Relaxed structures: Fm-3m ErSb(100) on Fm-3m Au(111)

5 cells of ErSb(100) on 12 of Au(111), with [001] along [10-1]; the film is strained by −1.2% and −5.0% in the plane and +0.6% along its normal. The learned potential PET-MAD placed the film on the substrate, for up to three pairs of terminations. DFT then relaxed up to 6 Å on each side of the interface, with the rest of the substrate held and the rest of the film rigid, and the same atoms of each slab alone.

The interface (60 Au, 20 Er and 20 Sb atoms), relaxed in r2SCAN+rVV10:
100
Lattice="5.8147 0 0 -2.9074 15.107 0 0 0 35.84" pbc="T T F"
Au 0.002 1.676 7.063
Au 2.909 1.676 7.063
Au 1.455 4.194 7.063
Au 4.362 4.194 7.063
Au 0.002 6.712 7.063
Au 2.909 6.712 7.063
Au -1.452 9.229 7.063
Au 1.455 9.229 7.063
Au 0.002 11.747 7.063
Au 2.909 11.747 7.063
Au -1.452 14.265 7.063
Au 1.455 14.265 7.063
Au 1.454 2.514 9.491
Au 4.361 2.514 9.491
Au 0 5.032 9.491
Au 2.908 5.032 9.491
Au 1.454 7.55 9.491
Au 4.361 7.55 9.491
Au 0 10.067 9.491
Au 2.908 10.067 9.491
Au -1.453 12.585 9.491
Au 1.454 12.585 9.491
Au 0 15.103 9.491
Au 2.908 15.103 9.491
Au 1.454 0.839 11.862
Au 4.361 0.839 11.862
Au 0 3.357 11.862
Au 2.907 3.357 11.862
Au 1.454 5.875 11.862
Au 4.361 5.875 11.862
Au 0 8.393 11.862
Au 2.907 8.393 11.862
Au -1.454 10.911 11.862
Au 1.454 10.911 11.862
Au 0 13.428 11.862
Au 2.907 13.428 11.862
Au -0.016 1.679 14.192
Au 2.947 1.68 14.187
Au 1.466 4.242 14.206
Au 0.007 6.716 14.231
Au 2.929 6.715 14.23
Au -1.439 9.232 14.229
Au 0.033 11.717 14.197
Au 2.904 11.716 14.202
Au -1.441 14.296 14.167
Au 4.372 4.212 14.27
Au 1.469 9.215 14.281
Au 1.466 14.238 14.264
Au -1.425 12.591 16.449
Au 1.476 2.504 16.451
Au -1.429 7.493 16.613
Au 1.477 7.596 16.628
Au -2.877 15.099 16.623
Au 0.02 15.092 16.62
Au 4.385 2.47 16.654
Au 0.017 4.988 16.714
Au 2.933 4.986 16.719
Au 0.029 10.095 16.706
Au 2.931 10.101 16.715
Au 1.48 12.602 16.651
Sb 1.474 0.007 19.144
Sb 1.475 6.082 19.102
Sb -1.433 9.04 19.104
Er 1.474 3.053 19.241
Er -1.437 12.068 19.243
Er 4.381 0.013 19.267
Sb 4.38 3.022 19.326
Er 4.382 6.017 19.284
Er 1.474 9.11 19.29
Sb 1.471 12.107 19.328
Er 1.472 0.013 22.295
Sb 4.38 0.012 22.338
Sb 1.472 3.035 22.331
Er 4.379 3.031 22.335
Er 1.472 6.05 22.289
Sb 4.38 6.064 22.333
Er -1.434 9.081 22.29
Sb 1.473 9.068 22.335
Sb -1.434 12.097 22.333
Er 1.473 12.101 22.335
Sb 1.473 0.01 25.337
Sb 4.38 3.032 25.337
Sb 1.473 6.053 25.337
Sb -1.435 9.075 25.337
Sb 1.473 12.096 25.337
Er 4.38 0.008 25.441
Er 1.473 3.03 25.441
Er 4.38 6.051 25.441
Er 1.473 9.073 25.441
Er -1.435 12.094 25.441
Er 1.471 0.008 28.345
Er 4.378 3.029 28.345
Er 1.471 6.051 28.345
Er -1.436 9.072 28.345
Er 1.471 12.094 28.345
Sb 4.379 0.009 28.676
Sb 1.472 3.031 28.676
Sb 4.379 6.052 28.676
Sb 1.472 9.074 28.676
Sb -1.436 12.095 28.676

The strained slab of Fm-3m ErSb(100) alone (20 Er and 20 Sb atoms), relaxed in r2SCAN+rVV10:
40
Lattice="5.8147 0 0 -2.9074 15.107 0 0 0 23.04" pbc="T T F"
Sb 1.472 0.009 6.759
Sb 4.379 3.031 6.758
Sb 1.472 6.052 6.759
Sb -1.436 9.074 6.758
Sb 1.472 12.095 6.759
Er 4.379 0.009 7.059
Er 1.472 3.031 7.059
Er 4.379 6.052 7.059
Er 1.472 9.074 7.059
Er -1.436 12.095 7.059
Er 1.472 0.009 9.93
Er 4.38 3.03 9.929
Er 1.472 6.052 9.929
Er -1.435 9.073 9.929
Er 1.472 12.095 9.929
Sb 4.38 6.052 10.05
Sb 4.38 0.009 10.05
Sb 1.472 3.031 10.05
Sb 1.472 9.073 10.05
Sb -1.435 12.095 10.05
Sb 1.472 0.009 13.02
Sb 4.379 3.03 13.02
Sb 1.472 6.052 13.02
Sb -1.435 9.073 13.02
Sb 1.472 12.095 13.02
Er 4.38 0.007 13.124
Er 1.472 3.028 13.124
Er 4.38 6.05 13.124
Er 1.472 9.071 13.124
Er -1.435 12.092 13.124
Er 1.47 0.006 16.027
Er 4.378 3.028 16.027
Er 1.47 6.049 16.027
Er -1.437 9.071 16.027
Er 1.47 12.092 16.027
Sb 4.379 0.008 16.359
Sb 1.471 3.03 16.359
Sb 4.378 6.051 16.359
Sb 1.471 9.072 16.359
Sb -1.436 12.094 16.359
